Relaxed structures: R-3m KErTe2(10-11) on Cmcm InPO4(010)

2 cells of KErTe2(10-11) on 2 of InPO4(010), with [1-210] along [10-1]; the film is strained by +2.2% and −2.7% in the plane and +0.0% along its normal. The learned potential PET-MAD placed the film on the substrate, for up to three pairs of terminations. DFT then relaxed up to 6 Å on each side of the interface, with the rest of the substrate held and the rest of the film rigid, and the same atoms of each slab alone.

The interface (10 Er, 20 In, 10 K, 80 O, 20 P and 20 Te atoms), relaxed in r2SCAN+rVV10:
160
Lattice="5.3292 6.7833 0 -5.3292 6.7833 0 0 0 51.84" pbc="T T F"
O -1.929 3.789 6.596
O -1.935 6.385 6.592
O 3.394 6.385 6.592
O -1.929 10.573 6.596
P -2.441 5.087 7.226
P 2.889 5.087 7.226
O 1.305 5.084 7.48
O 1.306 11.868 7.48
In -0.274 3.429 8.133
In -0.275 6.747 8.133
In 5.054 6.747 8.133
In -0.274 10.212 8.133
O 1.202 1.693 8.287
O -1.515 8.479 8.339
O 1.202 8.476 8.287
O 3.814 8.479 8.339
O -1.632 5.09 8.596
O 3.697 5.09 8.596
P -2.828 8.478 9.219
P 2.501 8.478 9.219
O -2.782 7.201 10.019
O 2.547 7.201 10.019
O -2.782 9.756 10.018
O 2.547 9.756 10.018
O 0.037 3.777 10.174
O 0.035 6.397 10.174
O 0.037 10.56 10.174
O 0.035 13.181 10.174
P 0.006 5.087 10.936
P 0.006 11.87 10.936
O -1.273 5.088 11.841
O 1.273 5.088 11.841
O -1.273 11.871 11.841
O 1.273 11.871 11.841
In -2.665 3.392 12.076
In 2.665 3.392 12.076
In -2.665 6.783 12.076
In 2.665 6.783 12.076
O -1.273 1.696 12.311
O 1.273 1.696 12.311
O -1.273 8.479 12.311
O 1.273 8.479 12.311
P 0 1.696 13.22
P 0 8.479 13.22
O 0 0.405 14.007
O 0 2.986 14.007
O 0 7.189 14.007
O 0 9.77 14.007
O -2.665 3.797 14.117
O 2.665 3.797 14.117
O -2.665 6.378 14.117
O 2.665 6.378 14.117
P -2.665 5.088 14.904
P 2.665 5.088 14.904
O -3.937 5.088 15.813
O -1.392 5.088 15.813
O 1.392 5.088 15.813
O 3.937 5.088 15.813
In 0 0 16.048
In 0 3.392 16.048
In 0 6.783 16.048
In 0 10.175 16.048
O -3.937 8.479 16.283
O -1.392 8.479 16.283
O 1.392 8.479 16.283
O 3.937 8.479 16.283
P -2.665 8.479 17.192
P 2.665 8.479 17.192
O -2.665 7.189 17.979
O 2.665 7.189 17.979
O -2.665 9.77 17.979
O 2.665 9.77 17.979
O 0 3.797 18.09
O 0 6.378 18.09
O 0 10.58 18.09
O 0 13.161 18.09
P 0 5.088 18.877
P 0 11.871 18.877
O -1.273 5.088 19.785
O 1.273 5.088 19.785
O -1.273 11.871 19.785
O 1.273 11.871 19.785
In -2.665 3.392 20.02
In 2.665 3.392 20.02
In -2.665 6.783 20.02
In 2.665 6.783 20.02
O -1.273 1.696 20.255
O 1.273 1.696 20.255
O -1.273 8.479 20.255
O 1.273 8.479 20.255
P 0.003 1.68 21.198
P -0.004 8.486 21.154
O -0.01 0.335 21.927
O 0.002 7.173 21.909
O -0.024 9.782 21.93
O 2.722 3.689 22.034
O 0.023 2.87 22.125
O -2.599 3.817 22.056
O 2.565 6.301 22.054
O -2.639 6.374 22.086
P 2.657 4.985 22.8
P -2.605 5.083 22.879
O 1.396 4.885 23.702
O 3.953 5.07 23.662
O -3.876 5.074 23.83
O -1.335 5.082 23.837
In 0.343 6.716 23.875
In -5.296 6.819 23.965
O 1.386 8.901 24.007
In -0.178 10.19 23.974
In 0.027 3.3 24.277
O -1.232 8.025 24.297
O 3.834 8.492 24.295
O -3.671 8.56 24.347
P 2.446 8.41 25.054
O 1.972 6.951 25.238
P -2.387 8.475 25.227
O -1.793 9.852 25.705
K -2.505 4.935 26.305
O 2.445 9.24 26.294
O -2.647 7.544 26.392
Te 4.852 6.258 26.566
Te 0.548 3.645 27.11
Er -1.656 10.705 27.879
Er -3.852 7.58 28.305
K 2.413 8.183 28.681
Te -1.115 8.163 29.279
Te 1.25 11.457 29.268
K -0.717 4.916 30.084
Te 2.695 5.087 30.588
Te 0.038 1.686 30.803
Er -2.466 9.07 31.895
Er 0.149 12.403 31.875
Te -2.325 6.184 32.85
Te 0.339 9.576 32.85
K -1.63 2.914 33.74
K 1.035 6.306 33.74
Te 1.737 3.039 34.631
Te 4.402 6.43 34.631
Er -3.384 6.968 35.633
Er -0.72 10.359 35.633
Te -3.173 4.118 36.638
Te -0.508 7.51 36.638
K 0.188 4.239 37.528
K 2.852 7.631 37.528
Te -4.439 7.756 38.418
Te -1.775 11.147 38.418
Er -1.567 8.293 39.421
Er 1.097 11.685 39.421
Te -1.309 5.34 40.312
Te 1.374 8.739 40.312
K -0.569 2.148 41.508
K 2.049 5.458 41.46
Te -2.496 8.995 42.292
Te 0.135 12.421 42.336
Er -2.171 6.034 43.078
Er 0.456 9.402 43.061
Te 0.419 6.714 44.347
Te -2.329 3.394 44.422
K 3.683 6.946 45.144

The strained slab of R-3m KErTe2(10-11) alone (10 Er, 10 K and 20 Te atoms), relaxed in r2SCAN+rVV10:
40
Lattice="5.3292 6.7833 0 -5.3292 6.7833 0 0 0 33.6" pbc="T T F"
K -2.359 3.575 7.29
Te 3.627 7.136 8.104
Te 0.911 3.796 8.15
Er 0.83 1.13 9.437
Er 3.471 4.499 9.431
Te 1.142 11.695 10.124
Te -1.556 8.335 10.164
K 1.854 8.382 10.933
K -0.756 5.073 10.981
Te -0.067 1.782 12.151
Te 2.621 5.184 12.152
Er -2.475 9.033 13.018
Er 0.201 12.421 13.026
Te -2.296 6.168 14.019
Te 0.368 9.56 14.019
K -1.601 2.898 14.909
K 1.064 6.29 14.909
Te 1.766 3.023 15.8
Te 4.431 6.414 15.8
Er -3.355 6.952 16.802
Er -0.691 10.344 16.802
Te -3.144 4.102 17.807
Te -0.479 7.494 17.807
K 0.216 4.224 18.697
K 2.881 7.615 18.697
Te -4.411 7.74 19.587
Te -1.746 11.132 19.587
Er -1.538 8.277 20.59
Er 1.126 11.669 20.59
Te -1.28 5.324 21.481
Te 1.403 8.723 21.48
K 2.078 5.442 22.629
K -0.54 2.133 22.677
Te -2.467 8.979 23.462
Te 0.164 12.405 23.505
Er -2.142 6.018 24.246
Er 0.485 9.386 24.23
Te 0.448 6.699 25.516
Te -2.3 3.378 25.591
K 3.712 6.93 26.313
